Relaxed structures from a DFT study of these cases:
- the reaction O-H* + HfCp(NMe2)3 → O-Hf(C5H5)(NMe2)2* + HNMe2 (HfCp(NMe2)3 = (cyclopentadienyl)tris(dimethylamido)hafnium) at a full inhibitor layer of ethanol (bound by EtOH + OH* → C2H5O* + H2O; 5.9 per nm²), less one molecule per cell, on amorphous HfO2 with 6.7 OH per nm²
- (cyclopentadienyl)tris(dimethylamido)hafnium adsorbed on a full inhibitor layer of ethanol (bound by EtOH + OH* → C2H5O* + H2O; 5.9 per nm²), less one molecule per cell, on amorphous HfO2 with 6.7 OH per nm²
- the reaction [C2H5O]* + HfCp(NMe2)3 → NMe2* + [C2H5O]Hf(C5H5)(NMe2)2 (HfCp(NMe2)3 = (cyclopentadienyl)tris(dimethylamido)hafnium) at a full inhibitor layer of ethanol (bound by EtOH + OH* → C2H5O* + H2O; 5.9 per nm²), less one molecule per cell, on amorphous HfO2 with 6.7 OH per nm²
- the reaction [C2H5O]* + HfCp(NMe2)3 → NMe2* + [C2H5O]Hf(C5H5)(NMe2)2 (HfCp(NMe2)3 = (cyclopentadienyl)tris(dimethylamido)hafnium) at a full inhibitor layer of ethanol (bound by EtOH + OH* → C2H5O* + H2O; 5.9 per nm²) on amorphous HfO2 with 6.7 OH per nm²
- the reaction O-H* + HfCp(NMe2)3 → O-Hf(C5H5)(NMe2)2* + HNMe2 (HfCp(NMe2)3 = (cyclopentadienyl)tris(dimethylamido)hafnium) at a full inhibitor layer of ethanol (bound by EtOH + OH* → C2H5O* + H2O; 5.9 per nm²) on amorphous HfO2 with 6.7 OH per nm²
- (cyclopentadienyl)tris(dimethylamido)hafnium adsorbed on a full inhibitor layer of ethanol (bound by EtOH + OH* → C2H5O* + H2O; 5.9 per nm²) on amorphous HfO2 with 6.7 OH per nm²

They can include metastable forms and reference structures, such as a clean host or a free molecule. Learned potentials proposed many of the starting structures, and made any amorphous part.

A slab (C25H65Hf29N3O63), relaxed in r2SCAN+rVV10 with the first 49 atoms held:
185
Lattice="11.0452 0 0 -0.3012 10.8186 0 0 0 32.5" pbc="T T F"
H 3.936 6.808 6
O 4.147 7.473 6.655
H 0.503 1.544 7.021
H 2.618 3.776 7.005
O 1.034 0.885 7.479
O 1.971 3.436 7.627
H 6.892 8.544 7.691
O 1.544 9.102 7.869
O 9.528 8.735 8.066
Hf 3.057 7.979 8.209
H 4.377 10.627 8.22
O 2.018 6.307 8.3
O 4.565 9.685 8.312
O 6.901 8.257 8.61
Hf -0.088 9.996 8.559
O 10.165 4.413 8.75
Hf 2.333 1.742 8.914
O 4.261 1.958 8.916
Hf 1.026 4.792 8.981
H 6.879 6.044 8.958
O 9.872 0.572 9.287
O 6.962 5.309 9.578
O 7.571 2.533 9.751
Hf 8.725 8.243 9.782
O 1.72 0.124 9.932
Hf 5.617 9.168 10.042
O 1.548 3.061 10.13
Hf 8.717 4.309 10.109
O 3.958 7.954 10.117
Hf 5.618 2.347 10.356
O 9.403 6.454 10.389
O 10.53 9.066 10.431
O 5.564 0.263 10.567
Hf 8.797 1.012 10.78
O 7.66 9.826 10.836
O 0.983 5.385 10.872
O 5.046 4.194 10.951
O 6.887 7.56 10.973
O 9.74 2.813 11.216
Hf 6.206 5.764 11.69
O 1.466 8.172 11.661
Hf 0.733 10.249 11.7
Hf -0.152 6.857 11.828
Hf 0.517 3.438 11.92
O 7.726 4.499 11.956
O 4.279 2.079 12.061
O 6.846 1.814 12.203
Hf 3.387 7.977 12.179
O 5.192 9.052 12.168
O 9.974 0.19 12.255
O 1.013 1.499 12.351
O 4.181 6.136 12.361
Hf 5.192 0.308 12.643
O 10.246 5.038 12.556
O 2.78 10.2 12.576
Hf 4.048 3.957 12.816
O 9.401 8.124 12.796
Hf 7.372 8.646 12.776
O 2.066 4.092 13.169
O 6.786 6.851 13.503
O 6.719 10.434 13.487
Hf 7.411 3.181 13.586
O 5.781 4.325 13.625
O 0.433 9.912 13.723
O 0.387 6.847 13.885
Hf 10.766 1.078 13.976
O -0.069 3.156 14.15
O 2.928 8.103 14.229
O 8.843 1.785 14.316
Hf 10.182 5.126 14.525
O 4.497 0.015 14.555
Hf 10.135 8.616 14.733
Hf 2.239 10.091 14.73
O 3.79 2.759 14.752
O 6.459 1.845 14.923
O 8.224 4.701 14.92
O 7.915 8.725 14.937
Hf 7.905 0.177 15.135
O 1.509 1.234 15.086
Hf 1.845 3.342 15.094
O 3.197 5.228 15.377
Hf 1.835 6.77 15.369
O 9.605 10.534 15.371
Hf 7.479 6.605 15.504
O 9.506 6.817 15.507
H 4.334 7.45 15.505
O 0.684 5.014 15.755
H 5.913 8.039 15.758
Hf 4.789 1.531 15.882
O 0.947 8.621 15.865
C 5.108 7.458 16.27
O 5.518 6.116 16.549
O 3.384 0.061 16.651
O 6.795 0.249 16.87
H 7.749 3.137 17.02
H 4.621 9.33 17.145
O 2.331 3.377 17.212
O 5.051 3.145 17.277
Hf 3.889 4.918 17.333
H 0.527 2.384 17.365
O 2.365 6.479 17.431
O 7.775 7.01 17.462
C 4.76 8.3 17.47
H 9.721 7.642 17.737
H 9.399 0.185 17.778
H 1.746 0.59 17.777
H 0.483 4.093 17.789
H 7.237 4.643 17.804
H 7.204 9.378 17.831
C 1.075 3.184 17.89
C 7.351 3.566 17.942
H 0.388 6.278 17.922
H 3.831 7.969 17.927
C 2.353 10.801 17.862
H 2.038 9.768 17.985
C 7.019 10.438 18.042
H 5.573 8.259 18.182
C 6.035 2.939 18.318
C 8.845 7.291 18.308
C 1.34 6.473 18.421
C 8.606 0.268 18.528
H 6.147 1.862 18.476
H 9.603 5.273 18.483
H 0.787 8.543 18.612
H 8.079 3.418 18.742
H 8.457 1.321 18.764
H 6.259 10.484 18.832
C 3.506 0.411 19.036
H 3.762 1.474 18.988
H 8.578 8.109 18.995
H 1.545 5.634 19.085
C 9.231 6.069 19.132
H 4.127 10.643 19.059
H 5.617 3.363 19.226
C 1.245 7.758 19.212
C 1.241 2.834 19.35
O 4.063 5.118 19.317
H 6.302 6.604 19.328
H 8.655 10.578 19.431
H 1.455 1.781 19.512
H 2.233 8.092 19.534
H 8.366 5.68 19.668
H 2.064 3.418 19.76
H 4.284 7.205 19.808
H 0.327 3.086 19.895
H 10 6.312 19.867
H 2.984 0.244 19.981
H 6.614 8.22 19.964
H 0.635 7.611 20.105
C 6.241 7.224 20.22
H 6.83 2.26 20.704
N 4.829 7.291 20.662
H 1.065 5.35 20.81
H 6.979 4.012 20.952
H 6.87 6.795 20.994
H 3.433 8.821 21.036
H 5.108 9.375 20.979
H 4.925 1.101 21.331
C 4.454 8.563 21.312
C 6.552 3.095 21.366
Hf 4.268 5.094 21.427
N 5.109 3.191 21.517
C 1.706 5.26 21.668
C 4.626 1.92 22.003
H 1.815 3.066 21.956
H 3.541 1.898 22.082
H 2.133 7.376 22.205
H 7.049 2.915 22.331
C 2.098 4.054 22.278
C 2.263 6.326 22.411
H 4.507 8.495 22.395
H 6.362 7.693 22.607
N 5.801 5.648 22.846
H 5.045 1.672 22.996
C 2.877 4.371 23.417
C 6.276 6.916 23.358
C 2.974 5.774 23.502
H 5.644 3.721 23.724
H 7.276 6.802 23.806
C 5.988 4.724 23.959
H 3.334 3.661 24.089
H 7.048 4.667 24.249
H 5.631 7.315 24.167
H 3.521 6.327 24.251
H 5.443 5.058 24.861

A slab (C23H58Hf29N2O63), relaxed in r2SCAN+rVV10 with the first 49 atoms held:
175
Lattice="11.0452 0 0 -0.3012 10.8186 0 0 0 32.5" pbc="T T F"
H 3.936 6.808 6
O 4.147 7.473 6.655
H 0.503 1.544 7.021
H 2.618 3.776 7.005
O 1.034 0.885 7.479
O 1.971 3.436 7.627
H 6.892 8.544 7.691
O 1.544 9.102 7.869
O 9.528 8.735 8.066
Hf 3.057 7.979 8.209
H 4.377 10.627 8.22
O 2.018 6.307 8.3
O 4.565 9.685 8.312
O 6.901 8.257 8.61
Hf -0.088 9.996 8.559
O 10.165 4.413 8.75
Hf 2.333 1.742 8.914
O 4.261 1.958 8.916
Hf 1.026 4.792 8.981
H 6.879 6.044 8.958
O 9.872 0.572 9.287
O 6.962 5.309 9.578
O 7.571 2.533 9.751
Hf 8.725 8.243 9.782
O 1.72 0.124 9.932
Hf 5.617 9.168 10.042
O 1.548 3.061 10.13
Hf 8.717 4.309 10.109
O 3.958 7.954 10.117
Hf 5.618 2.347 10.356
O 9.403 6.454 10.389
O 10.53 9.066 10.431
O 5.564 0.263 10.567
Hf 8.797 1.012 10.78
O 7.66 9.826 10.836
O 0.983 5.385 10.872
O 5.046 4.194 10.951
O 6.887 7.56 10.973
O 9.74 2.813 11.216
Hf 6.206 5.764 11.69
O 1.466 8.172 11.661
Hf 0.733 10.249 11.7
Hf -0.152 6.857 11.828
Hf 0.517 3.438 11.92
O 7.726 4.499 11.956
O 4.279 2.079 12.061
O 6.846 1.814 12.203
Hf 3.387 7.977 12.179
O 5.192 9.052 12.168
O 9.971 0.187 12.257
O 1.012 1.495 12.353
O 4.179 6.133 12.355
Hf 5.189 0.31 12.642
O 10.25 5.037 12.558
O 2.781 10.195 12.577
Hf 4.052 3.959 12.819
O 9.4 8.123 12.795
Hf 7.37 8.649 12.773
O 2.069 4.07 13.166
O 6.779 6.858 13.499
O 6.717 10.437 13.486
Hf 7.413 3.183 13.585
O 5.784 4.326 13.626
O 0.436 9.911 13.724
O 0.391 6.846 13.882
Hf 10.764 1.072 13.975
O -0.072 3.148 14.145
O 2.943 8.102 14.239
O 8.843 1.783 14.316
Hf 10.185 5.125 14.529
O 4.488 0.031 14.551
Hf 10.133 8.619 14.732
Hf 2.243 10.086 14.74
O 3.801 2.768 14.79
O 6.458 1.848 14.917
O 8.228 4.707 14.912
O 7.911 8.727 14.933
Hf 7.899 0.181 15.133
O 1.511 1.224 15.097
Hf 1.841 3.323 15.086
O 3.199 5.246 15.318
Hf 1.825 6.783 15.366
O 9.6 10.533 15.368
Hf 7.482 6.622 15.495
O 9.519 6.821 15.506
H 4.283 7.6 15.742
O 0.693 4.998 15.751
Hf 4.808 1.509 15.904
H 5.902 8.116 15.908
O 0.947 8.628 15.864
C 5.133 7.491 16.417
O 5.538 6.112 16.459
O 3.426 0.013 16.677
O 6.747 0.256 16.85
H 7.761 3.315 16.99
O 2.366 3.37 17.199
Hf 3.918 4.912 17.208
O 5.094 3.151 17.285
O 2.363 6.449 17.405
O 7.775 7.027 17.444
H 0.589 2.353 17.453
H 4.709 9.161 17.649
H 9.384 0.152 17.712
H 1.812 0.547 17.842
H 0.525 4.077 17.811
H 9.723 7.607 17.783
C 4.913 8.098 17.775
C 1.138 3.183 17.928
C 7.377 3.668 17.948
H 7.223 4.748 17.89
H 7.145 9.412 17.851
C 2.427 10.767 17.91
H 0.41 6.207 17.998
C 6.99 10.478 18.034
H 2.127 9.734 18.059
C 6.095 2.964 18.311
C 8.784 7.403 18.324
H 4.06 7.641 18.27
H 6.26 1.891 18.43
C 1.384 6.436 18.445
H 5.803 7.944 18.375
C 8.599 0.306 18.459
H 8.479 1.377 18.623
H 0.836 8.508 18.597
H 8.133 3.49 18.715
H 8.509 8.339 18.836
H 6.255 10.562 18.842
H 9.423 5.428 18.95
H 3.864 1.461 18.983
C 3.597 0.403 19.067
H 1.642 5.62 19.118
H 4.211 10.628 19.11
H 5.673 3.334 19.243
O 4.092 5.181 19.2
C 1.293 7.734 19.213
C 1.35 2.886 19.396
C 9.013 6.341 19.388
H 8.645 10.673 19.393
H 2.279 8.068 19.542
H 1.637 1.855 19.578
H 2.131 3.535 19.793
H 0.425 3.086 19.945
H 8.061 6.098 19.867
H 3.077 0.269 20.019
H 0.67 7.596 20.099
H 9.704 6.698 20.155
H 4.902 7.998 20.359
H 6.617 8.327 20.611
H 7.143 2.488 20.743
H 7.245 4.252 20.881
H 1.205 5.445 20.995
Hf 4.433 5.156 21.145
C 5.714 7.908 21.083
C 6.875 3.351 21.373
H 5.234 1.323 21.516
N 5.907 6.533 21.486
N 5.442 3.418 21.604
C 1.961 5.436 21.762
H 2.54 7.581 21.932
H 5.468 8.55 21.946
C 5.004 2.167 22.185
H 7.423 3.233 22.321
H 2.053 3.288 22.314
C 2.651 6.561 22.269
H 7.86 6.739 22.267
H 3.931 2.159 22.364
C 2.406 4.297 22.466
C 6.846 6.449 22.583
H 6.898 5.435 22.982
H 5.513 1.962 23.14
C 3.502 6.118 23.311
C 3.357 4.722 23.428
H 6.563 7.121 23.41
H 4.171 6.739 23.887
H 3.895 4.084 24.112

A slab (C14H42Hf28O63), relaxed in r2SCAN+rVV10 with the first 49 atoms held:
147
Lattice="11.0452 0 0 -0.3012 10.8186 0 0 0 30" pbc="T T F"
H 3.936 6.808 6
O 4.147 7.473 6.655
H 0.503 1.544 7.021
H 2.618 3.776 7.005
O 1.034 0.885 7.479
O 1.971 3.436 7.627
H 6.892 8.544 7.691
O 1.544 9.102 7.87
O 9.528 8.735 8.066
Hf 3.057 7.979 8.209
H 4.377 10.627 8.22
O 2.018 6.307 8.3
O 4.565 9.685 8.312
O 6.901 8.257 8.61
Hf -0.088 9.996 8.559
O 10.165 4.413 8.75
Hf 2.333 1.742 8.914
O 4.261 1.958 8.916
Hf 1.026 4.792 8.981
H 6.879 6.044 8.958
O 9.872 0.572 9.287
O 6.962 5.309 9.578
O 7.571 2.533 9.751
Hf 8.725 8.243 9.782
O 1.72 0.124 9.932
Hf 5.617 9.168 10.042
O 1.548 3.061 10.13
Hf 8.717 4.309 10.109
O 3.958 7.954 10.117
Hf 5.618 2.347 10.356
O 9.403 6.454 10.389
O 10.53 9.066 10.431
O 5.564 0.263 10.567
Hf 8.797 1.012 10.78
O 7.66 9.826 10.836
O 0.983 5.385 10.872
O 5.046 4.194 10.951
O 6.887 7.56 10.973
O 9.74 2.813 11.216
Hf 6.206 5.764 11.69
O 1.466 8.172 11.661
Hf 0.733 10.249 11.7
Hf -0.152 6.857 11.828
Hf 0.517 3.438 11.92
O 7.726 4.499 11.956
O 4.279 2.079 12.061
O 6.846 1.814 12.203
Hf 3.387 7.977 12.179
O 5.192 9.052 12.168
O 9.963 0.187 12.264
O 0.999 1.491 12.354
O 4.172 6.122 12.35
Hf 5.17 0.302 12.638
O 10.267 5.035 12.564
O 2.785 10.191 12.557
Hf 4.036 3.962 12.817
O 9.398 8.121 12.815
Hf 7.365 8.653 12.77
O 2.067 4.009 13.158
O 6.778 6.852 13.467
O 6.717 10.445 13.486
Hf 7.45 3.159 13.589
O 5.788 4.326 13.632
O 0.439 9.921 13.726
O 0.426 6.851 13.869
Hf 10.769 1.072 13.986
O -0.066 3.153 14.187
O 3.016 8.115 14.248
O 8.842 1.763 14.31
O 4.472 0.038 14.543
Hf 10.249 5.141 14.538
Hf 10.153 8.627 14.738
Hf 2.251 10.081 14.748
O 8.293 4.712 14.85
O 3.843 2.798 14.875
O 6.485 1.872 14.967
H 5.617 5.149 14.977
O 7.869 8.714 14.956
Hf 7.87 0.167 15.145
O 1.528 1.231 15.093
Hf 1.855 3.333 15.119
O 3.221 5.234 15.148
Hf 1.91 6.792 15.343
Hf 7.533 6.618 15.444
O 9.583 10.522 15.383
O 9.561 6.836 15.525
O 0.749 5.032 15.785
O 0.976 8.634 15.834
O 5.756 5.559 15.891
Hf 4.823 1.447 15.951
O 6.509 0.121 16.741
O 3.059 10.777 16.709
Hf 4.136 4.869 16.974
H 7.807 2.84 17.171
O 2.483 3.477 17.172
H 6.122 8.924 17.245
O 2.758 6.553 17.266
O 5.111 2.951 17.434
O 7.645 6.802 17.447
H 1.796 0.941 17.61
H 0.164 2.196 17.698
H 10.789 3.921 17.699
C 6.167 9.905 17.731
C 2.453 0.09 17.805
H 9.562 6.144 17.805
H 1.518 10.017 17.835
H 7.38 4.407 17.872
H 0.467 7.877 17.961
H 8.303 9.877 18.033
C 7.439 3.335 18.074
H 9.299 7.851 18.089
C 0.284 3.142 18.236
C 8.833 6.861 18.204
H 5.25 10.024 18.312
C 1.749 3.505 18.399
H 2.9 8.243 18.424
C 6.087 2.794 18.478
C 2.459 7.241 18.482
C 7.387 9.989 18.621
H 6.16 1.726 18.714
O 4.77 5.451 18.713
C 0.976 7.323 18.748
H 1.826 4.507 18.838
H 0.543 6.323 18.807
H 8.16 3.17 18.879
H 7.728 0.132 19.138
C 3.171 0.275 19.126
H 3.845 1.136 19.091
H 2.236 2.811 19.092
H 10.873 3.021 19.221
H 6.31 6.652 19.218
H 2.94 6.702 19.296
H 5.713 3.312 19.363
H 7.371 9.19 19.363
H 3.452 10.211 19.397
C 5.341 6.362 19.616
C 8.657 6.571 19.686
H 4.739 7.279 19.672
H 0.801 7.829 19.701
H 8.203 5.591 19.845
H 2.444 0.452 19.923
H 9.639 6.57 20.165
H 8.043 7.316 20.194
H 6.112 4.88 20.99
C 5.462 5.758 21.001
H 4.483 5.452 21.377
H 5.887 6.484 21.698

A slab (C25H65Hf29N3O63), relaxed in r2SCAN+rVV10 with the first 49 atoms held:
185
Lattice="11.0452 0 0 -0.3012 10.8186 0 0 0 32.5" pbc="T T F"
H 3.936 6.808 6
O 4.147 7.473 6.655
H 0.503 1.544 7.021
H 2.618 3.776 7.005
O 1.034 0.885 7.479
O 1.971 3.436 7.627
H 6.892 8.544 7.691
O 1.544 9.102 7.869
O 9.528 8.735 8.066
Hf 3.057 7.979 8.209
H 4.377 10.627 8.22
O 2.018 6.307 8.3
O 4.565 9.685 8.312
O 6.901 8.257 8.61
Hf -0.088 9.996 8.559
O 10.165 4.413 8.75
Hf 2.333 1.742 8.914
O 4.261 1.958 8.916
Hf 1.026 4.792 8.981
H 6.879 6.044 8.958
O 9.872 0.572 9.287
O 6.962 5.309 9.578
O 7.571 2.533 9.751
Hf 8.725 8.243 9.782
O 1.72 0.124 9.932
Hf 5.617 9.168 10.042
O 1.548 3.061 10.13
Hf 8.717 4.309 10.109
O 3.958 7.954 10.117
Hf 5.618 2.347 10.356
O 9.403 6.454 10.389
O 10.53 9.066 10.431
O 5.564 0.263 10.567
Hf 8.797 1.012 10.78
O 7.66 9.826 10.836
O 0.983 5.385 10.872
O 5.046 4.194 10.951
O 6.887 7.56 10.973
O 9.74 2.813 11.216
Hf 6.206 5.764 11.69
O 1.466 8.172 11.661
Hf 0.733 10.249 11.7
Hf -0.152 6.857 11.828
Hf 0.517 3.438 11.92
O 7.726 4.499 11.956
O 4.279 2.079 12.061
O 6.846 1.814 12.203
Hf 3.387 7.977 12.179
O 5.192 9.052 12.168
O 9.977 0.187 12.255
O 1.024 1.499 12.354
O 4.171 6.133 12.365
O 10.25 5.052 12.549
Hf 5.185 0.31 12.641
O 2.784 10.15 12.596
Hf 4.035 3.941 12.797
O 9.398 8.135 12.786
Hf 7.366 8.662 12.757
O 2.065 4.161 13.213
O 6.835 6.837 13.409
O 6.698 10.458 13.489
Hf 7.396 3.204 13.604
O 5.75 4.343 13.618
O 0.438 9.912 13.729
O 0.405 6.885 13.895
Hf 10.746 1.065 13.974
O -0.085 3.148 14.102
O 8.815 1.774 14.326
O 3.012 8.013 14.314
O 4.442 0.072 14.549
Hf 10.142 5.185 14.517
Hf 10.112 8.618 14.714
O 3.737 2.776 14.751
Hf 2.239 10.053 14.76
O 8.206 4.717 14.875
O 7.881 8.748 14.917
O 6.424 1.924 14.967
Hf 7.854 0.187 15.144
O 1.5 1.192 15.094
Hf 1.799 3.301 15.091
H 4.867 7.369 15.248
Hf 7.388 6.684 15.439
O 9.57 10.534 15.379
Hf 1.812 6.771 15.458
O 9.507 6.876 15.522
O 0.646 5.038 15.707
Hf 4.746 1.515 15.904
O 3.058 5.053 15.92
O 5.509 7.154 15.938
O 0.972 8.617 15.859
H 10.713 2.95 16.419
O 6.517 0.248 16.746
O 3.107 10.776 16.73
H 7.206 2.566 17.211
O 1.544 3.133 17.295
H 6.23 9.074 17.288
H 10.97 0.783 17.436
C 0.117 2.939 17.421
O 7.661 6.368 17.409
O 4.406 2.975 17.56
H 6.793 4.217 17.659
H 5.13 5.967 17.738
O 1.977 6.517 17.651
H 1.389 10.282 17.734
H 2.15 1.154 17.833
H 9.677 6.291 17.797
C 6.244 10.06 17.761
C 2.542 0.139 17.853
H 10.74 3.806 17.925
Hf 2.91 4.615 17.86
H -0.079 8.224 17.938
C 6.826 3.189 18.019
H 2.427 8.463 18.027
C 10.709 1.641 18.052
H 9.617 1.689 18.108
H 8.389 10.085 18.089
C 8.717 5.984 18.236
H 8.754 4.886 18.31
H 5.328 10.142 18.348
C 5.471 2.72 18.506
C 1.907 7.646 18.528
C 7.46 10.249 18.647
H 5.514 1.643 18.712
H 7.539 3.128 18.847
C 5.207 5.995 18.84
H 6.268 7.799 18.872
H 4.52 8.028 18.867
C 0.491 8.065 18.852
H 7.782 0.444 19.055
H 0.034 1.483 19.065
H 6.102 5.439 19.099
C 2.908 10.71 19.195
C 5.331 7.427 19.27
H 3.343 9.715 19.276
H 3.999 0.616 19.396
H 5.212 3.209 19.444
H 0.161 5.305 19.373
O 4.07 5.339 19.417
H 2.462 7.405 19.438
H 0.505 9.003 19.412
H -0.016 7.326 19.466
H 7.448 9.548 19.483
H 3.089 2.586 19.581
C 8.585 6.561 19.641
H 8.644 7.651 19.616
H 1.439 2.228 20.046
H 10.906 3.694 20.025
N 1.907 4.312 19.98
H 2.164 10.813 19.991
C 0.474 4.594 20.14
H 7.634 6.285 20.094
C 2.271 2.907 20.234
H 9.377 6.192 20.295
H 5.334 7.516 20.357
H 6.462 4.26 20.65
H 0.24 5.021 21.12
H 2.604 2.694 21.264
H 1.765 8.583 21.285
H 1.141 6.934 21.405
Hf 3.369 5.172 21.547
C 5.897 4.365 21.561
H 4.894 2.387 21.772
C 1.81 7.657 21.87
H 4.006 9.097 21.866
N 3.178 7.161 21.95
H 0.742 3.048 22.138
C 5.066 3.385 22.148
H 6.418 6.418 22.186
C 5.873 5.507 22.376
C 4.004 8.206 22.511
H 5.034 7.886 22.641
N 1.808 4.719 22.898
H 1.411 7.876 22.872
C 0.975 3.548 23.074
C 4.562 3.917 23.364
H 0.015 3.817 23.539
C 5.055 5.23 23.498
H 3.621 8.527 23.494
H 1.444 2.8 23.742
H 3.912 3.406 24.057
H 2.46 6.298 24.146
C 1.863 5.388 24.189
H 4.832 5.91 24.306
H 0.854 5.659 24.531
H 2.295 4.742 24.976

A slab (C14H43Hf28NO62), relaxed in r2SCAN+rVV10 with the first 49 atoms held:
148
Lattice="11.0452 0 0 -0.3012 10.8186 0 0 0 32.5" pbc="T T F"
H 3.936 6.808 6
O 4.147 7.473 6.655
H 0.503 1.544 7.021
H 2.618 3.776 7.005
O 1.034 0.885 7.479
O 1.971 3.436 7.627
H 6.892 8.544 7.691
O 1.544 9.102 7.869
O 9.528 8.735 8.066
Hf 3.057 7.979 8.209
H 4.377 10.627 8.22
O 2.018 6.307 8.3
O 4.565 9.685 8.312
O 6.901 8.257 8.61
Hf -0.088 9.996 8.559
O 10.165 4.413 8.75
Hf 2.333 1.742 8.914
O 4.261 1.958 8.916
Hf 1.026 4.792 8.981
H 6.879 6.044 8.958
O 9.872 0.572 9.287
O 6.962 5.309 9.578
O 7.571 2.533 9.751
Hf 8.725 8.243 9.782
O 1.72 0.124 9.932
Hf 5.617 9.168 10.042
O 1.548 3.061 10.13
Hf 8.717 4.309 10.109
O 3.958 7.954 10.117
Hf 5.618 2.347 10.356
O 9.403 6.454 10.389
O 10.53 9.066 10.431
O 5.564 0.263 10.567
Hf 8.797 1.012 10.78
O 7.66 9.826 10.836
O 0.983 5.385 10.872
O 5.046 4.194 10.951
O 6.887 7.56 10.973
O 9.74 2.813 11.216
Hf 6.206 5.764 11.69
O 1.466 8.172 11.661
Hf 0.733 10.249 11.7
Hf -0.152 6.857 11.828
Hf 0.517 3.438 11.92
O 7.726 4.499 11.956
O 4.279 2.079 12.061
O 6.846 1.814 12.203
Hf 3.387 7.977 12.179
O 5.192 9.052 12.168
O 9.965 0.186 12.262
O 1.001 1.491 12.352
O 4.173 6.119 12.352
Hf 5.173 0.301 12.646
O 10.265 5.035 12.562
O 2.786 10.194 12.565
Hf 4.045 3.959 12.82
O 9.396 8.118 12.807
Hf 7.367 8.657 12.768
O 2.074 4.017 13.153
O 6.76 6.857 13.47
O 6.722 10.448 13.478
Hf 7.443 3.156 13.593
O 5.783 4.323 13.659
O 0.439 9.912 13.724
O 0.415 6.857 13.869
Hf 10.772 1.069 13.983
O -0.06 3.153 14.179
O 3.018 8.106 14.242
O 8.846 1.765 14.318
Hf 10.239 5.14 14.535
O 4.488 0.007 14.557
Hf 10.155 8.615 14.737
Hf 2.248 10.079 14.752
O 6.475 1.852 14.943
O 3.83 2.759 14.883
O 8.282 4.701 14.858
O 7.877 8.716 14.939
Hf 7.883 0.158 15.141
O 1.529 1.218 15.085
Hf 1.858 3.335 15.109
H 5.565 5.135 15.099
O 3.209 5.192 15.191
Hf 1.921 6.782 15.331
Hf 7.507 6.61 15.429
O 9.594 10.519 15.38
O 9.534 6.824 15.515
O 0.744 5.045 15.776
O 0.977 8.619 15.838
Hf 4.833 1.435 15.953
O 5.725 5.553 15.999
O 3.061 10.788 16.712
O 6.597 0.162 16.784
H 7.793 3.03 17.11
Hf 4.074 4.854 17.077
O 2.4 3.485 17.198
H 10.519 3.6 17.243
O 2.82 6.634 17.236
H 0.171 1.964 17.252
O 7.608 6.956 17.403
O 5.082 2.942 17.45
H 1.9 1.071 17.641
H 6.592 9.128 17.681
C 2.478 0.164 17.816
C 0.062 2.891 17.823
H 9.116 8.293 17.848
H 1.464 10.151 17.843
H 7.287 4.529 17.906
H 9.579 6.602 17.878
H 2.829 8.579 17.856
H 8.694 10.496 17.907
C 7.411 3.453 18.043
C 6.549 10.189 17.953
C 8.763 7.288 18.137
C 1.408 3.469 18.238
H 0.509 7.695 18.183
C 2.659 7.591 18.288
C 6.109 2.807 18.454
H 6.25 1.74 18.641
H 1.267 4.49 18.608
H 5.713 10.321 18.648
C 7.855 10.624 18.599
H 10.54 2.646 18.723
H 8.155 3.296 18.828
H 5.847 6.926 18.816
H 8.12 0.856 18.889
C 1.289 7.517 18.924
H 3.427 7.406 19.033
C 3.231 0.273 19.125
H 3.925 1.12 19.105
H 1.807 2.866 19.059
N 4.544 5.296 19.053
H 3.499 10.183 19.334
H 5.746 3.261 19.374
H 1.124 6.543 19.39
H 8.068 10.026 19.486
C 5.388 6.329 19.604
C 8.56 7.242 19.64
H 1.204 8.281 19.702
H 3.497 3.612 19.777
H 2.533 0.433 19.951
H 8.355 6.223 19.97
H 7.73 7.874 19.961
C 3.908 4.562 20.126
H 9.47 7.585 20.14
H 6.206 5.878 20.185
H 4.853 6.998 20.301
H 3.088 5.128 20.601
H 4.627 4.324 20.926

A molecule (C11H22HfN2O), relaxed in r2SCAN+rVV10:
37
C11H22HfN2O
C 1.261 -0.473 -3.675
C 2.003 -0.034 -2.426
O 1.117 0.244 -1.383
H 0.561 0.302 -3.991
H 0.697 -1.388 -3.482
H 1.959 -0.666 -4.492
H 2.71 -0.818 -2.118
H 2.596 0.864 -2.64
Hf 0.097 -0.115 0.221
C 0.033 -2.592 -0.073
C 1.334 -2.325 0.422
C 1.208 -1.837 1.738
C -0.173 -1.807 2.064
C -0.897 -2.286 0.949
H -0.207 -2.964 -1.058
H 2.256 -2.443 -0.127
H 2.019 -1.522 2.376
H -0.599 -1.477 3
H -1.97 -2.377 0.88
C 0.658 2.603 1.025
N 0.605 1.274 1.619
C 0.979 1.321 3.01
H 0.38 2.574 -0.033
H -0.038 3.292 1.525
H 1.666 3.037 1.092
H 0.314 1.987 3.58
H 0.929 0.333 3.464
H 2.002 1.705 3.143
C -2.362 0.06 -1.538
N -1.773 0.519 -0.301
C -2.745 1.165 0.548
H -2.784 0.895 -2.119
H -1.612 -0.425 -2.171
H -3.178 -0.663 -1.37
H -2.273 1.523 1.465
H -3.567 0.487 0.831
H -3.205 2.03 0.045
